Relaxed structures: V11Mo

A uniaxial stress strained V11Mo along [010]. Positive strain is tensile. The atoms and the rest of the lattice relaxed, so that the only stress is the imposed one.

V11Mo (Immm), relaxed in PBEsol:
{"group": "Immm", "cell": {"a": 4.193, "b": 5.945, "c": 12.643}, "sites": [["Mo", "2d", 0, 0.5, 0], ["V", "2a", 0, 0, 0], ["V", "4h", 0, 0.2516, 0.5], ["V", "4i", 0, 0, 0.3285], ["V", "4j", 0, 0.5, 0.3333], ["V", "8l", 0, 0.2488, 0.1673]]}

V11Mo (Immm), -0.75% uniaxial strain along [010], relaxed in r2SCAN:
{"group": "Immm", "cell": {"a": 4.229, "b": 5.946, "c": 12.793}, "sites": [["Mo", "2d", 0, 0.5, 0], ["V", "2a", 0, 0, 0], ["V", "4h", 0, 0.2512, 0.5], ["V", "4i", 0, 0, 0.328], ["V", "4j", 0, 0.5, 0.3331], ["V", "8l", 0, 0.249, 0.1671]]}

V11Mo (Immm), -0.75% uniaxial strain along [010], relaxed in PBEsol:
{"group": "Immm", "cell": {"a": 4.204, "b": 5.9, "c": 12.673}, "sites": [["Mo", "2d", 0, 0.5, 0], ["V", "2a", 0, 0, 0], ["V", "4h", 0, 0.2517, 0.5], ["V", "4i", 0, 0, 0.3287], ["V", "4j", 0, 0.5, 0.3332], ["V", "8l", 0, 0.2488, 0.1674]]}

V11Mo (Immm), +0.75% uniaxial strain along [010], relaxed in r2SCAN:
{"group": "Immm", "cell": {"a": 4.207, "b": 6.036, "c": 12.731}, "sites": [["Mo", "2d", 0, 0.5, 0], ["V", "2a", 0, 0, 0], ["V", "4h", 0, 0.2511, 0.5], ["V", "4i", 0, 0, 0.3276], ["V", "4j", 0, 0.5, 0.3332], ["V", "8l", 0, 0.249, 0.1669]]}

V11Mo (Immm), +0.75% uniaxial strain along [010], relaxed in PBEsol:
{"group": "Immm", "cell": {"a": 4.182, "b": 5.989, "c": 12.612}, "sites": [["Mo", "2d", 0, 0.5, 0], ["V", "2a", 0, 0, 0], ["V", "4h", 0, 0.2516, 0.5], ["V", "4i", 0, 0, 0.3284], ["V", "4j", 0, 0.5, 0.3334], ["V", "8l", 0, 0.2488, 0.1672]]}

V11Mo (Immm), +1.5% uniaxial strain along [010], relaxed in r2SCAN:
{"group": "Immm", "cell": {"a": 4.194, "b": 6.081, "c": 12.709}, "sites": [["Mo", "2d", 0, 0.5, 0], ["V", "2a", 0, 0, 0], ["V", "4h", 0, 0.251, 0.5], ["V", "4i", 0, 0, 0.3274], ["V", "4j", 0, 0.5, 0.3332], ["V", "8l", 0, 0.249, 0.1667]]}

V11Mo (Immm), +1.5% uniaxial strain along [010], relaxed in PBEsol:
{"group": "Immm", "cell": {"a": 4.174, "b": 6.034, "c": 12.578}, "sites": [["Mo", "2d", 0, 0.5, 0], ["V", "2a", 0, 0, 0], ["V", "4h", 0, 0.2516, 0.5], ["V", "4i", 0, 0, 0.3284], ["V", "4j", 0, 0.5, 0.3335], ["V", "8l", 0, 0.2488, 0.1672]]}

V11Mo (Immm), +1.5% uniaxial strain along [010], other dimensions held, relaxed in r2SCAN:
{"group": "Immm", "cell": {"a": 4.218, "b": 6.081, "c": 12.761}, "sites": [["Mo", "2d", 0, 0.5, 0], ["V", "2a", 0, 0, 0], ["V", "4h", 0, 0.2509, 0.5], ["V", "4i", 0, 0, 0.3274], ["V", "4j", 0, 0.5, 0.3332], ["V", "8l", 0, 0.2491, 0.1667]]}

V11Mo (Immm), +1.5% uniaxial strain along [010], other dimensions held, relaxed in PBEsol:
{"group": "Immm", "cell": {"a": 4.193, "b": 6.034, "c": 12.643}, "sites": [["Mo", "2d", 0, 0.5, 0], ["V", "2a", 0, 0, 0], ["V", "4h", 0, 0.2515, 0.5], ["V", "4i", 0, 0, 0.3283], ["V", "4j", 0, 0.5, 0.3334], ["V", "8l", 0, 0.2489, 0.1671]]}
